Relaxed structures: Pbcn W2C(010) on P63/mmc Mg(0001)

2 cells of W2C(010) on 6 of Mg(0001), with [001] along [1-100]; the film is strained by +4.8% and +0.2% in the plane and −2.2% along its normal. The learned potential PET-MAD placed the film on the substrate, for up to three pairs of terminations. DFT then relaxed up to 6 Å on each side of the interface, with the rest of the substrate held and the rest of the film rigid, and the same atoms of each slab alone.

The interface (16 C, 30 Mg and 32 W atoms), relaxed in r2SCAN+rVV10:
78
Lattice="0 5.4417 0 -9.4253 0 0 0 0 38.4" pbc="T T F"
Mg -7.854 0.907 7.692
Mg -4.713 0.907 7.692
Mg -1.571 0.907 7.692
Mg -6.283 3.628 7.692
Mg -3.142 3.628 7.692
Mg 0 3.628 7.692
Mg -9.424 1.813 10.308
Mg -6.282 1.813 10.308
Mg -3.14 1.813 10.308
Mg -7.853 4.534 10.308
Mg -4.711 4.534 10.308
Mg -1.57 4.534 10.308
Mg -7.854 0.907 12.905
Mg -4.713 0.907 12.905
Mg -1.571 0.907 12.905
Mg -6.284 3.628 12.905
Mg -3.142 3.628 12.905
Mg 0 3.628 12.905
Mg -7.813 4.56 15.372
Mg -1.587 4.556 15.427
Mg -3.113 1.812 15.487
Mg -4.693 4.545 15.475
Mg -0.005 1.743 15.603
Mg -6.319 1.839 15.638
Mg -9.367 3.819 17.758
Mg -2.97 3.484 18.005
Mg -6.348 4.098 18.046
Mg -4.613 1.045 18.085
Mg -1.575 0.614 18.691
Mg -7.788 1.51 18.716
C -9.389 1.038 20.191
C -4.677 1.04 20.242
W -0.934 2.898 20.339
W -8.401 4.629 20.345
W -5.641 2.834 20.408
W -3.712 4.685 20.397
C -7.034 3.755 21.725
C -2.313 3.768 21.711
W -5.862 0.101 21.78
W -1.13 0.117 21.777
W -8.217 1.964 21.776
W -3.484 1.979 21.778
W -1.115 2.842 23.238
W -8.234 4.684 23.242
C -7.037 1.038 23.258
C -2.309 1.042 23.256
W -5.832 2.824 23.254
W -3.512 4.695 23.253
W -5.869 0.104 24.744
W -1.154 0.107 24.743
W -8.192 1.977 24.744
W -3.476 1.976 24.741
C -9.386 3.762 24.773
C -4.672 3.762 24.773
C -9.386 1.042 26.217
C -4.673 1.042 26.217
W -5.884 2.828 26.232
W -1.172 2.828 26.232
W -8.175 4.696 26.233
W -3.463 4.696 26.233
W -5.821 0.116 27.728
W -1.109 0.116 27.728
W -8.238 1.969 27.729
W -3.526 1.969 27.729
C -7.031 3.764 27.717
C -2.318 3.764 27.717
C -7.031 1.039 29.237
C -2.318 1.039 29.237
W -5.87 2.813 29.217
W -1.157 2.813 29.217
W -8.19 4.705 29.221
W -3.478 4.705 29.221
W -5.624 0.069 30.51
W -0.911 0.069 30.51
W -8.441 2.003 30.511
W -3.728 2.003 30.511
C -9.387 3.76 30.786
C -4.674 3.76 30.786

The strained slab of Pbcn W2C(010) alone (16 C and 32 W atoms), relaxed in r2SCAN+rVV10:
48
Lattice="0 5.4417 0 -9.4253 0 0 0 0 24" pbc="T T F"
C -9.378 1.06 6.675
C -4.666 1.06 6.675
W -5.567 2.858 6.905
W -0.855 2.858 6.905
W -8.475 4.704 6.904
W -3.763 4.704 6.904
C -7.021 3.782 8.185
C -2.309 3.782 8.185
W -5.794 0.076 8.307
W -1.082 0.076 8.307
W -8.248 2.045 8.305
W -3.535 2.045 8.305
C -7.022 1.061 9.736
C -2.309 1.061 9.736
W -5.822 2.844 9.743
W -1.109 2.844 9.743
W -8.221 4.72 9.743
W -3.508 4.72 9.743
W -5.867 0.132 11.252
W -1.154 0.132 11.252
W -8.175 1.99 11.253
W -3.463 1.99 11.253
C -9.377 3.781 11.272
C -4.665 3.782 11.272
C -9.377 1.061 12.719
C -4.665 1.061 12.719
W -5.876 2.848 12.733
W -1.163 2.848 12.733
W -8.167 4.716 12.734
W -3.454 4.716 12.734
W -5.813 0.135 14.23
W -1.1 0.135 14.23
W -8.23 1.988 14.23
W -3.517 1.988 14.23
C -7.023 3.783 14.218
C -2.31 3.783 14.218
C -7.023 1.058 15.738
C -2.31 1.058 15.738
W -5.862 2.832 15.719
W -1.149 2.832 15.719
W -8.182 4.724 15.723
W -3.469 4.724 15.723
W -5.616 0.088 17.012
W -0.903 0.088 17.012
W -8.433 2.023 17.012
W -3.72 2.023 17.012
C -9.379 3.779 17.287
C -4.666 3.779 17.287

The interface (16 C, 30 Mg and 32 W atoms), relaxed in r2SCAN+rVV10:
78
Lattice="0 5.4417 0 -9.4253 0 0 0 0 36" pbc="T T F"
Mg -7.854 0.907 6.554
Mg -4.713 0.907 6.554
Mg -1.571 0.907 6.554
Mg -6.283 3.628 6.554
Mg -3.142 3.628 6.554
Mg 0 3.628 6.554
Mg -9.424 1.813 9.17
Mg -6.282 1.813 9.17
Mg -3.14 1.813 9.17
Mg -7.853 4.534 9.17
Mg -4.711 4.534 9.17
Mg -1.57 4.534 9.17
Mg -7.854 0.907 11.767
Mg -4.713 0.907 11.767
Mg -1.571 0.907 11.767
Mg -6.284 3.628 11.767
Mg -3.142 3.628 11.767
Mg 0 3.628 11.767
Mg -7.87 4.508 14.215
Mg -6.264 1.793 14.284
Mg -0.015 1.764 14.292
Mg -4.708 4.574 14.437
Mg -1.628 4.583 14.362
Mg -3.123 1.866 14.658
Mg -9.414 3.544 16.63
Mg -7.832 0.67 16.749
Mg -6.498 3.529 16.723
Mg -4.975 1.247 17.25
Mg -3.145 4.072 17.297
Mg -1.208 1.033 17.362
C -8.923 0.389 18.883
C -4.176 0.319 18.993
W -7.7 2.075 19.161
W -5.424 4.138 19.238
W -0.737 4.154 19.22
W -3.008 2.012 19.299
W -0.744 1.29 20.444
C -8.922 3.097 20.446
W -7.681 4.907 20.412
W -5.503 1.29 20.451
C -4.237 3.084 20.515
W -2.944 4.863 20.476
C -6.595 0.368 21.992
C -1.844 0.369 22.003
W -7.835 2.184 22.057
W -3.122 2.163 22.095
W -5.324 4.015 22.09
W -0.592 4.002 22.068
W -5.36 1.273 23.46
W -0.63 1.28 23.457
C -6.581 3.087 23.473
C -1.854 3.088 23.472
W -7.804 4.896 23.451
W -3.079 4.897 23.462
C -8.93 0.366 25.001
C -4.218 0.366 25.001
W -7.706 2.163 25.028
W -2.994 2.163 25.028
W -5.441 4.009 25.026
W -0.728 4.009 25.026
W -5.451 1.268 26.432
W -0.738 1.268 26.432
W -7.7 4.902 26.432
W -2.988 4.902 26.432
C -8.931 3.085 26.463
C -4.219 3.085 26.463
C -6.577 0.364 27.998
C -1.864 0.364 27.998
W -7.875 2.138 28.04
W -3.163 2.138 28.04
W -5.277 4.032 28.038
W -0.564 4.032 28.038
W -5.361 1.47 29.201
W -0.648 1.47 29.201
W -7.794 4.697 29.201
W -3.081 4.697 29.201
C -6.572 3.087 29.506
C -1.859 3.087 29.506

The strained slab of Pbcn W2C(010) alone (16 C and 32 W atoms), relaxed in r2SCAN+rVV10:
48
Lattice="0 5.4417 0 -9.4253 0 0 0 0 24" pbc="T T F"
C -8.939 0.357 6.734
C -4.226 0.357 6.734
W -7.696 1.974 7.036
W -2.983 1.974 7.036
W -5.469 4.183 7.035
W -0.757 4.183 7.035
W -5.508 1.288 8.191
W -0.795 1.288 8.191
C -8.939 3.078 8.189
C -4.226 3.078 8.189
W -7.657 4.869 8.19
W -2.945 4.869 8.19
C -6.583 0.358 9.751
C -1.87 0.358 9.751
W -7.848 2.207 9.805
W -3.135 2.207 9.805
W -5.317 3.95 9.805
W -0.605 3.95 9.805
W -5.368 1.266 11.214
W -0.655 1.266 11.214
C -6.582 3.078 11.235
C -1.87 3.078 11.235
W -7.797 4.891 11.215
W -3.085 4.891 11.215
C -8.939 0.359 12.751
C -4.226 0.359 12.751
W -7.715 2.156 12.777
W -3.002 2.156 12.777
W -5.449 4.002 12.776
W -0.737 4.002 12.776
W -5.459 1.261 14.181
W -0.746 1.261 14.181
C -8.94 3.078 14.212
C -4.227 3.078 14.212
W -7.709 4.895 14.182
W -2.996 4.895 14.182
C -6.585 0.357 15.748
C -1.872 0.357 15.748
W -7.883 2.131 15.789
W -3.171 2.131 15.789
W -5.285 4.024 15.788
W -0.573 4.024 15.788
W -5.369 1.463 16.95
W -0.656 1.463 16.95
W -7.802 4.69 16.95
W -3.09 4.69 16.95
C -6.58 3.08 17.255
C -1.868 3.08 17.255
